Relaxed structures: F-43m ScPtSb(110) on R-3m AgInO2(01-12)

3 cells of ScPtSb(110) on 4 of AgInO2(01-12), with [001] along [2-1-10]; the film is strained by +3.4% and −2.1% in the plane and −0.7% along its normal. The learned potential PET-MAD placed the film on the substrate, for up to three pairs of terminations. DFT then relaxed up to 6 Å on each side of the interface, with the rest of the substrate held and the rest of the film rigid, and the same atoms of each slab alone.

The interface (36 Ag, 36 In, 72 O, 30 Pt, 30 Sb and 30 Sc atoms), relaxed in r2SCAN+rVV10:
234
Lattice="6.5509 0 0 0 13.1633 0 0 0 60.48" pbc="T T F"
O 3.275 2.051 7.641
O 6.55 2.051 7.641
O 3.275 8.633 7.641
O 6.55 8.633 7.641
Ag 0.001 0.081 8.333
Ag 3.276 0.081 8.333
In 1.637 3.17 8.28
In 4.913 3.17 8.28
Ag 0.001 6.663 8.333
Ag 3.276 6.663 8.333
In 1.637 9.751 8.28
In 4.913 9.751 8.28
O 0 4.594 8.742
O 3.275 4.594 8.742
O 0 11.176 8.742
O 3.275 11.176 8.742
O 1.638 2.88 10.411
O 4.913 2.88 10.411
O 1.638 9.462 10.411
O 4.913 9.462 10.411
In 0 4.196 10.914
In 3.276 4.196 10.914
In 0 10.778 10.914
In 3.276 10.778 10.914
Ag 1.64 0.893 10.998
Ag 4.916 0.893 10.998
Ag 1.64 7.475 10.998
Ag 4.916 7.475 10.998
O 1.638 5.473 11.529
O 4.913 5.473 11.529
O 1.638 12.055 11.529
O 4.913 12.055 11.529
O 0 3.678 13.042
O 3.276 3.678 13.042
O 0 10.26 13.042
O 3.276 10.26 13.042
Ag 0 1.691 13.638
Ag 3.276 1.691 13.638
In 1.638 4.982 13.638
In 4.913 4.982 13.638
Ag 0 8.273 13.638
Ag 3.276 8.273 13.638
In 1.638 11.564 13.638
In 4.913 11.564 13.638
O 0 6.286 14.234
O 3.276 6.286 14.234
O 0 12.868 14.234
O 3.276 12.868 14.234
O 1.638 4.493 15.759
O 4.913 4.493 15.759
O 1.638 11.075 15.759
O 4.913 11.075 15.759
Ag 1.638 2.506 16.355
Ag 4.913 2.506 16.355
In 0 5.797 16.355
In 3.276 5.797 16.355
Ag 1.638 9.088 16.355
Ag 4.913 9.088 16.355
In 0 12.379 16.355
In 3.276 12.379 16.355
O 1.638 0.519 16.951
O 4.913 0.519 16.951
O 1.638 7.101 16.951
O 4.913 7.101 16.951
O 0 5.309 18.476
O 3.276 5.309 18.476
O 0 11.89 18.476
O 3.276 11.89 18.476
In 1.638 0.031 19.072
In 4.913 0.031 19.072
Ag 0 3.321 19.072
Ag 3.276 3.321 19.072
In 1.638 6.612 19.072
In 4.913 6.612 19.072
Ag 0 9.903 19.072
Ag 3.276 9.903 19.072
O 0 1.334 19.669
O 3.276 1.334 19.669
O 0 7.916 19.669
O 3.276 7.916 19.669
O 1.638 6.123 21.193
O 4.913 6.123 21.193
O 1.638 12.705 21.193
O 4.913 12.705 21.193
In 0 0.846 21.789
In 3.276 0.846 21.789
Ag 1.638 4.136 21.789
Ag 4.913 4.136 21.789
In 0 7.427 21.789
In 3.276 7.427 21.789
Ag 1.638 10.718 21.789
Ag 4.913 10.718 21.789
O 1.638 2.15 22.386
O 4.913 2.15 22.386
O 1.638 8.731 22.386
O 4.913 8.731 22.386
O 0 0.357 23.91
O 3.276 0.357 23.91
O 0 6.939 23.91
O 3.276 6.939 23.91
In 1.638 1.661 24.507
In 4.913 1.661 24.507
Ag 0 4.952 24.507
Ag 3.276 4.952 24.507
In 1.638 8.242 24.507
In 4.913 8.242 24.507
Ag 0 11.533 24.507
Ag 3.276 11.533 24.507
O 0 2.964 25.103
O 3.276 2.964 25.103
O 0 9.546 25.103
O 3.276 9.546 25.103
O 1.639 1.198 26.649
O 1.643 7.73 26.608
O 4.91 7.737 26.615
O 4.936 1.148 26.678
In -0.001 2.482 27.156
Ag 1.633 5.675 27.152
Ag 4.939 5.723 27.208
In 3.294 9.081 27.183
In 6.534 9.068 27.18
Ag 1.639 12.376 27.19
In 3.288 2.464 27.295
Ag 4.929 12.323 27.402
O 1.63 10.398 27.734
O 5.018 3.72 27.922
O 1.535 3.67 27.975
O 4.923 10.313 28.003
O 0.099 8.498 29.235
O 3.179 8.565 29.245
O 3.344 1.937 29.371
Ag 0.153 6.418 29.516
Ag 3.143 6.548 29.578
In 1.614 9.876 29.779
In 1.706 3.279 30.127
In 4.895 3.436 30.061
O 3.248 4.62 30.134
In 4.92 9.443 30.134
Ag 3.349 13.074 30.055
Ag 6.377 13.05 30.261
O 6.482 2.026 30.452
O 0.056 10.985 30.694
O 3.123 11.002 30.703
O 0.072 4.751 30.861
Sc 6.484 6.128 32.431
Sc 6.405 1.985 32.547
Sb 3.023 1.968 32.622
Sc 6.352 10.761 32.635
Sb 3.125 6.346 32.663
Pt 4.848 8.514 32.697
Sb 3.325 10.732 32.779
Pt 4.715 4.089 32.92
Pt 4.756 13.013 32.859
Sb 6.426 8.475 34.828
Pt 1.514 10.71 34.83
Pt 1.486 1.948 34.922
Sc 3.116 4.145 34.911
Sb 6.44 4.141 34.904
Pt 1.485 6.314 34.915
Sc 3.141 8.467 34.865
Sb 6.458 12.936 34.88
Sc 3.129 12.954 34.888
Sb 3.145 1.942 37.111
Sc 6.421 1.943 37.107
Pt 4.79 4.138 37.129
Sb 3.14 6.332 37.11
Sc 6.423 6.335 37.1
Pt 4.799 8.525 37.103
Sb 3.147 10.706 37.075
Sc 6.45 10.7 37.06
Pt 4.798 12.9 37.103
Pt 1.52 1.939 39.321
Sc 3.158 4.133 39.32
Sb 6.42 4.132 39.319
Pt 1.52 6.327 39.321
Sc 3.158 8.521 39.32
Sb 6.42 8.52 39.319
Pt 1.52 10.714 39.321
Sc 3.158 12.908 39.32
Sb 6.42 12.908 39.319
Sb 3.145 1.938 41.545
Sc 6.433 1.939 41.546
Pt 4.796 4.133 41.547
Sb 3.145 6.326 41.545
Sc 6.433 6.327 41.546
Pt 4.796 8.521 41.547
Sb 3.145 10.714 41.545
Sc 6.433 10.715 41.546
Pt 4.796 12.908 41.547
Pt 1.52 1.939 43.772
Sc 3.158 4.133 43.772
Sb 6.42 4.132 43.771
Pt 1.52 6.327 43.772
Sc 3.158 8.521 43.772
Sb 6.42 8.52 43.771
Pt 1.52 10.714 43.772
Sc 3.158 12.908 43.772
Sb 6.42 12.908 43.771
Sb 3.145 1.938 45.997
Sc 6.433 1.939 45.998
Pt 4.796 4.133 45.998
Sb 3.145 6.326 45.997
Sc 6.433 6.327 45.998
Pt 4.796 8.521 45.998
Sb 3.145 10.714 45.997
Sc 6.433 10.715 45.998
Pt 4.796 12.908 45.998
Pt 1.52 1.939 48.224
Sc 3.158 4.133 48.224
Sb 6.42 4.132 48.222
Pt 1.52 6.327 48.224
Sc 3.158 8.521 48.224
Sb 6.42 8.52 48.222
Pt 1.52 10.714 48.224
Sc 3.158 12.908 48.224
Sb 6.42 12.908 48.222
Sb 3.169 1.941 50.43
Sb 3.169 6.329 50.43
Sb 3.169 10.716 50.43
Sc 6.413 1.941 50.465
Pt 4.781 4.134 50.452
Sc 6.413 6.329 50.465
Pt 4.781 8.522 50.452
Sc 6.413 10.716 50.465
Pt 4.781 12.91 50.452
Pt 1.463 1.944 52.477
Pt 1.463 6.332 52.477
Pt 1.463 10.72 52.477
Sc 3.089 4.14 52.585
Sc 3.089 8.528 52.585
Sc 3.089 12.916 52.585
Sb 6.345 4.136 52.852
Sb 6.345 8.523 52.852
Sb 6.345 12.911 52.852

The strained slab of F-43m ScPtSb(110) alone (30 Pt, 30 Sb and 30 Sc atoms), relaxed in r2SCAN+rVV10:
90
Lattice="6.5509 0 0 0 13.1633 0 0 0 33.6" pbc="T T F"
Sb 3.071 1.944 6.628
Sb 3.071 6.331 6.628
Sb 3.071 10.719 6.628
Sc 6.379 1.944 6.871
Sc 6.379 6.332 6.871
Sc 6.38 10.719 6.871
Pt 4.78 4.138 7.009
Pt 4.78 8.526 7.009
Pt 4.78 12.913 7.009
Pt 1.488 1.943 9.034
Sc 3.153 4.137 8.986
Sb 6.467 4.137 9.033
Pt 1.488 6.331 9.034
Sc 3.153 8.525 8.986
Sb 6.467 8.525 9.033
Pt 1.488 10.719 9.034
Sc 3.153 12.913 8.986
Sb 6.467 12.913 9.033
Sb 3.164 1.943 11.226
Sc 6.445 1.943 11.242
Pt 4.816 4.137 11.243
Sb 3.164 6.331 11.226
Sc 6.445 6.33 11.242
Pt 4.816 8.524 11.243
Sb 3.164 10.718 11.226
Sc 6.445 10.718 11.242
Pt 4.816 12.912 11.243
Pt 1.544 1.943 13.458
Sc 3.181 4.137 13.457
Sb 6.444 4.136 13.456
Pt 1.544 6.33 13.458
Sc 3.181 8.524 13.457
Sb 6.444 8.524 13.456
Pt 1.544 10.718 13.458
Sc 3.181 12.912 13.457
Sb 6.444 12.911 13.456
Sb 3.168 1.942 15.682
Sc 6.457 1.943 15.683
Pt 4.819 4.136 15.684
Sb 3.168 6.33 15.682
Sc 6.457 6.331 15.683
Pt 4.819 8.524 15.684
Sb 3.168 10.717 15.682
Sc 6.457 10.718 15.683
Pt 4.819 12.912 15.684
Pt 1.544 1.943 17.91
Sc 3.181 4.137 17.909
Sb 6.444 4.136 17.908
Pt 1.544 6.33 17.91
Sc 3.181 8.524 17.909
Sb 6.444 8.524 17.908
Pt 1.544 10.718 17.91
Sc 3.181 12.912 17.909
Sb 6.444 12.911 17.908
Sb 3.168 1.942 20.134
Sc 6.457 1.943 20.135
Pt 4.819 4.136 20.135
Sb 3.168 6.33 20.134
Sc 6.457 6.331 20.135
Pt 4.819 8.524 20.135
Sb 3.168 10.717 20.134
Sc 6.457 10.718 20.135
Pt 4.819 12.912 20.135
Pt 1.544 1.943 22.361
Sc 3.181 4.137 22.361
Sb 6.444 4.136 22.36
Pt 1.544 6.33 22.361
Sc 3.181 8.524 22.361
Sb 6.444 8.524 22.36
Pt 1.544 10.718 22.361
Sc 3.181 12.912 22.361
Sb 6.444 12.911 22.36
Sb 3.192 1.945 24.567
Sc 6.437 1.945 24.602
Pt 4.805 4.138 24.589
Sb 3.192 6.332 24.567
Sc 6.437 6.332 24.602
Pt 4.805 8.525 24.589
Sb 3.192 10.72 24.567
Sc 6.437 10.72 24.602
Pt 4.805 12.913 24.589
Pt 1.486 1.948 26.614
Pt 1.486 6.335 26.614
Pt 1.486 10.723 26.614
Sc 3.112 4.144 26.722
Sc 3.112 8.532 26.722
Sc 3.112 12.919 26.722
Sb 6.369 4.139 26.989
Sb 6.369 8.527 26.989
Sb 6.369 12.915 26.989
